Relaxed structures: I41/amd Sn(110) on Pm-3n Cr3Si(111)

8 cells of Sn(110) on 3 of Cr3Si(111), with [001] along [10-1]; the film is strained by −0.6% and −0.9% in the plane and +0.7% along its normal. The learned potential PET-MAD placed the film on the substrate, for up to three pairs of terminations. DFT then relaxed up to 6 Å on each side of the interface, with the rest of the substrate held and the rest of the film rigid, and the same atoms of each slab alone.

The interface (Cr81Si27Sn48), relaxed in r2SCAN+rVV10:
156
Lattice="6.3158 0 0 -3.1579 16.4088 0 0 0 38.4" pbc="T T F"
Si 6.313 -0.001 7.653
Si 3.155 5.469 7.653
Si -0.003 10.939 7.653
Cr 3.946 0.476 8.43
Cr 1.601 1.816 8.429
Cr 3.93 3.178 8.428
Cr 0.788 5.946 8.43
Cr 4.759 7.285 8.429
Cr 0.772 8.648 8.428
Cr 3.946 11.415 8.43
Cr 1.601 12.755 8.429
Cr -2.386 14.117 8.428
Si -0.001 3.647 9.023
Si 3.157 9.117 9.023
Si -0.001 14.587 9.023
Cr 1.586 0.097 9.535
Cr 5.441 1.328 9.537
Cr 2.447 4.05 9.54
Cr 4.744 5.566 9.535
Cr 2.283 6.797 9.537
Cr -0.71 9.52 9.54
Cr 1.586 11.036 9.535
Cr -0.875 12.267 9.537
Cr 2.447 14.989 9.54
Si 3.159 1.825 10.327
Si 0.001 7.295 10.327
Si 3.159 12.764 10.327
Cr 0.794 2.3 10.917
Cr 4.751 3.633 10.919
Cr 0.769 5.009 10.917
Cr 3.952 7.769 10.917
Cr 1.593 9.102 10.919
Cr 3.927 10.478 10.917
Cr 0.795 13.239 10.917
Cr -1.565 14.572 10.919
Cr 0.769 15.948 10.917
Si 0.001 0.002 11.508
Si 3.159 5.471 11.508
Si 0.001 10.941 11.508
Cr 2.371 0.439 12.182
Cr 4.752 1.835 12.181
Cr 2.353 3.199 12.182
Cr -0.787 5.908 12.182
Cr 1.594 7.305 12.181
Cr -0.805 8.668 12.182
Cr 2.371 11.378 12.182
Cr -1.564 12.775 12.181
Cr 2.353 14.138 12.182
Si 0.001 3.648 12.845
Si 3.159 9.117 12.845
Si 0.001 14.587 12.845
Cr 0.778 1.36 13.489
Cr 3.947 4.118 13.485
Cr 1.587 5.469 13.486
Cr 3.936 6.836 13.483
Cr 0.789 9.585 13.484
Cr -1.57 10.938 13.484
Cr 0.785 12.302 13.481
Cr -2.373 15.057 13.485
Cr 1.594 16.407 13.488
Si 3.157 1.83 14.092
Si -0.005 7.298 14.097
Si 3.159 12.763 14.094
Cr 5.514 2.276 14.777
Cr 1.589 3.649 14.774
Cr -0.791 5.036 14.773
Cr 2.352 7.745 14.771
Cr -1.569 9.118 14.775
Cr 2.366 10.504 14.781
Cr -0.799 13.21 14.765
Cr 1.598 14.586 14.776
Cr -0.791 15.967 14.772
Si 0.004 10.948 15.446
Si 0.002 0.004 15.473
Si 3.154 5.481 15.451
Cr 3.931 0.476 16.027
Cr 1.597 1.834 16.045
Cr 4.737 7.306 16.049
Cr 1.598 12.759 16.046
Cr -2.369 14.117 16.033
Cr 3.934 3.185 16.051
Cr 0.786 5.953 16.064
Cr 0.772 8.653 16.051
Cr 3.945 11.408 16.051
Si 0 3.656 16.645
Si 3.142 9.121 16.647
Si 0.001 14.575 16.633
Cr 5.55 1.394 17.426
Cr 2.328 4.163 17.406
Cr 4.706 5.426 17.389
Cr 2.407 6.857 17.434
Cr -0.827 9.633 17.396
Cr 1.55 10.878 17.429
Cr -0.703 12.328 17.396
Cr 2.316 15.059 17.415
Cr -1.567 16.34 17.42
Si 3.137 1.815 17.974
Si -0.037 7.332 17.964
Si 3.186 12.782 17.956
Cr 0.798 2.325 18.54
Cr 4.749 3.591 18.52
Cr 0.719 15.961 18.487
Cr 0.741 5.018 18.554
Cr 3.987 7.95 18.612
Cr 1.565 9.078 18.565
Cr 3.848 10.453 18.573
Cr 0.872 13.313 18.58
Cr -1.452 14.503 18.594
Sn -3.105 16.305 19.737
Sn 4.958 5.936 20.109
Sn -1.004 11.979 20.094
Sn 2.594 3.592 20.184
Sn 1.896 6.866 20.206
Sn 1.846 11.281 20.261
Sn 0.155 15.005 20.849
Sn -0.463 2.875 20.867
Sn 4.096 9.175 21.107
Sn 0.78 9.068 22.081
Sn 3.636 1.14 22.362
Sn 2.015 13.244 22.551
Sn 0.561 0.733 22.714
Sn 2.556 5.212 22.721
Sn -1.278 13.129 22.751
Sn -0.563 5.172 22.863
Sn 0.423 11.188 24.446
Sn 4.51 7.292 24.636
Sn 1.406 7.361 24.595
Sn 1.668 15.5 24.563
Sn 0.19 2.973 24.744
Sn 3.306 3.039 24.682
Sn 3.504 11.181 24.689
Sn -1.37 15.302 24.766
Sn 2.408 1.04 26.736
Sn 5.566 1.04 26.736
Sn 0.829 5.142 26.736
Sn 3.987 5.142 26.736
Sn -0.75 9.245 26.736
Sn 2.408 9.245 26.736
Sn -2.329 13.347 26.736
Sn 0.829 13.347 26.736
Sn 1.62 3.091 28.88
Sn 4.778 3.091 28.88
Sn 0.041 7.193 28.88
Sn 3.199 7.193 28.88
Sn -1.538 11.296 28.88
Sn 1.62 11.296 28.88
Sn 0.041 15.398 28.88
Sn 3.199 15.398 28.88
Sn 0.824 1.039 30.885
Sn 3.982 1.039 30.885
Sn -0.755 5.141 30.885
Sn 2.403 5.141 30.885
Sn 0.824 9.244 30.885
Sn 3.982 9.244 30.885
Sn -0.755 13.346 30.885
Sn 2.402 13.346 30.885

The strained slab of I41/amd Sn(110) alone (Sn48), relaxed in r2SCAN+rVV10:
48
Lattice="6.3158 0 0 -3.1579 16.4088 0 0 0 24" pbc="T T F"
Sn 2.096 2.861 6.772
Sn 5.253 2.861 6.772
Sn 0.522 6.962 6.773
Sn 3.68 6.963 6.773
Sn -1.059 11.065 6.772
Sn 2.099 11.065 6.773
Sn -2.641 15.168 6.773
Sn 0.517 15.168 6.774
Sn 0.626 1.005 8.717
Sn 3.784 1.006 8.717
Sn -0.944 5.106 8.717
Sn 2.214 5.106 8.717
Sn 0.63 9.209 8.716
Sn 3.788 9.209 8.716
Sn -0.952 13.311 8.716
Sn 2.206 13.311 8.716
Sn 0.303 3.067 10.948
Sn 3.461 3.067 10.949
Sn -1.268 7.168 10.949
Sn 1.89 7.169 10.948
Sn 0.311 11.271 10.949
Sn 3.469 11.271 10.949
Sn -1.268 15.373 10.949
Sn 1.89 15.372 10.949
Sn 2.248 1.151 13.011
Sn 5.406 1.151 13.011
Sn 0.669 5.253 13.011
Sn 3.827 5.253 13.011
Sn -0.91 9.355 13.011
Sn 2.248 9.355 13.011
Sn -2.489 13.457 13.011
Sn 0.669 13.457 13.011
Sn 1.459 3.202 15.155
Sn 4.617 3.202 15.155
Sn -0.12 7.304 15.155
Sn 3.038 7.304 15.155
Sn -1.699 11.406 15.155
Sn 1.459 11.406 15.155
Sn -0.12 15.508 15.155
Sn 3.038 15.508 15.155
Sn 0.663 1.15 17.16
Sn 3.821 1.15 17.16
Sn -0.916 5.252 17.16
Sn 2.242 5.252 17.16
Sn 0.663 9.354 17.16
Sn 3.821 9.354 17.16
Sn -0.916 13.457 17.16
Sn 2.242 13.457 17.16

The interface (Cr81Si27Sn48), relaxed in r2SCAN+rVV10:
156
Lattice="6.3158 0 0 -3.1579 16.4088 0 0 0 35.84" pbc="T T F"
Cr 3.902 0.498 6.583
Cr 1.645 1.839 6.582
Cr 3.929 3.13 6.583
Cr 0.744 5.968 6.583
Cr 4.803 7.309 6.582
Cr 0.771 8.6 6.583
Cr 3.902 11.438 6.583
Cr 1.645 12.778 6.582
Cr -2.387 14.07 6.583
Si 0 3.646 7.05
Si 3.158 9.115 7.05
Si 0 14.585 7.05
Cr 1.58 0.12 7.619
Cr 5.423 1.306 7.621
Cr 2.475 4.045 7.625
Cr 4.738 5.59 7.619
Cr 2.265 6.775 7.621
Cr -0.683 9.514 7.625
Cr 1.58 11.059 7.619
Cr -0.893 12.245 7.621
Cr 2.475 14.984 7.625
Si 3.16 1.824 8.48
Si 0.002 7.294 8.48
Si 3.16 12.763 8.48
Cr 0.788 2.304 8.992
Cr 4.76 3.638 8.994
Cr 0.77 5 8.993
Cr 3.946 7.773 8.992
Cr 1.602 9.107 8.994
Cr 3.928 10.469 8.993
Cr 0.788 13.243 8.992
Cr -1.556 14.577 8.994
Cr 0.77 15.939 8.993
Si 0.001 0.002 9.609
Si 3.159 5.472 9.609
Si 0.001 10.941 9.609
Cr 2.367 0.433 10.282
Cr 4.759 1.834 10.281
Cr 2.35 3.205 10.281
Cr -0.791 5.902 10.282
Cr 1.601 7.304 10.281
Cr -0.808 8.675 10.281
Cr 2.367 11.372 10.282
Cr -1.557 12.773 10.281
Cr 2.35 14.144 10.281
Si 0.001 3.647 10.936
Si 3.159 9.117 10.936
Si 0.001 14.586 10.936
Cr 4.737 0 11.561
Cr 0.79 1.367 11.561
Cr 3.947 4.102 11.561
Cr 1.579 5.47 11.561
Cr 3.947 6.837 11.561
Cr 0.789 9.572 11.561
Cr -1.579 10.939 11.561
Cr 0.79 12.307 11.561
Cr -2.368 15.041 11.561
Si 3.154 1.826 12.197
Si -0.004 7.292 12.195
Si 3.167 12.765 12.187
Cr -0.779 13.207 12.843
Cr 5.519 2.271 12.861
Cr 1.588 3.646 12.866
Cr -0.799 5.022 12.872
Cr 2.354 7.753 12.864
Cr -1.571 9.117 12.869
Cr 2.37 10.487 12.858
Cr 1.592 14.581 12.851
Cr -0.791 15.961 12.858
Si 0.007 0.013 13.523
Si 3.146 5.482 13.539
Si 0.013 10.933 13.527
Cr 3.936 0.464 14.139
Cr 3.95 3.181 14.142
Cr 0.769 5.931 14.137
Cr 4.744 7.315 14.147
Cr 0.786 8.643 14.133
Cr 3.946 11.406 14.12
Cr 1.606 12.77 14.111
Cr -2.353 14.135 14.132
Cr 1.591 1.823 14.161
Si -0.008 14.597 14.748
Si 0.002 3.632 14.772
Si 3.165 9.123 14.781
Cr -0.729 12.354 15.407
Cr 2.327 15.033 15.365
Cr 5.566 1.382 15.479
Cr 2.341 4.091 15.469
Cr 4.734 5.432 15.46
Cr 2.382 6.903 15.477
Cr -0.846 9.624 15.505
Cr 1.607 10.874 15.474
Cr -1.567 16.358 15.486
Si 3.211 12.761 16.02
Si 3.179 1.811 16.081
Si -0.017 7.285 16.075
Cr 0.935 13.306 16.61
Cr 0.835 2.301 16.706
Cr 4.752 3.626 16.676
Cr 0.709 5.009 16.671
Cr 3.979 7.827 16.747
Cr 1.537 9.084 16.657
Cr 3.936 10.478 16.71
Cr 0.682 15.889 16.743
Cr -1.464 14.485 16.797
Si 3.031 5.546 17.291
Si 0.043 11.173 17.295
Si 3.078 16.174 17.252
Sn 2.122 0.536 18.562
Sn 5.001 1.692 18.579
Sn -1.05 5.724 18.566
Sn -0.533 9.056 18.669
Sn 3.153 13.437 18.697
Sn 1.632 3.762 18.86
Sn 2.75 9.183 18.968
Sn 0.149 13.77 19.068
Sn 3.18 11.406 20.898
Sn 1.85 15.629 20.914
Sn -0.019 11.412 20.972
Sn 1.877 7.3 21.091
Sn -0.045 3.23 21.215
Sn 3.327 3.259 21.214
Sn -1.217 7.258 21.153
Sn -1.441 15.575 21.207
Sn 4.037 1.097 23.129
Sn 0.99 9.366 23.086
Sn 4.133 9.415 23.136
Sn 2.416 13.537 23.088
Sn 0.908 1.233 23.157
Sn -0.523 5.264 23.243
Sn 2.606 5.286 23.181
Sn -0.674 13.421 23.15
Sn 1.684 3.242 25.237
Sn 4.842 3.242 25.237
Sn 0.105 7.345 25.237
Sn 3.263 7.345 25.237
Sn -1.474 11.447 25.237
Sn 1.684 11.447 25.237
Sn 0.105 15.549 25.237
Sn 3.263 15.549 25.237
Sn 2.475 1.191 27.381
Sn 5.633 1.191 27.381
Sn 0.896 5.293 27.381
Sn 4.054 5.293 27.381
Sn -0.683 9.395 27.381
Sn 2.475 9.395 27.381
Sn -2.262 13.498 27.381
Sn 0.896 13.498 27.381
Sn 0.1 3.241 29.386
Sn 3.258 3.241 29.386
Sn 1.679 7.344 29.386
Sn 4.837 7.344 29.386
Sn 0.1 11.446 29.386
Sn 3.258 11.446 29.386
Sn -1.479 15.548 29.386
Sn 1.679 15.548 29.386
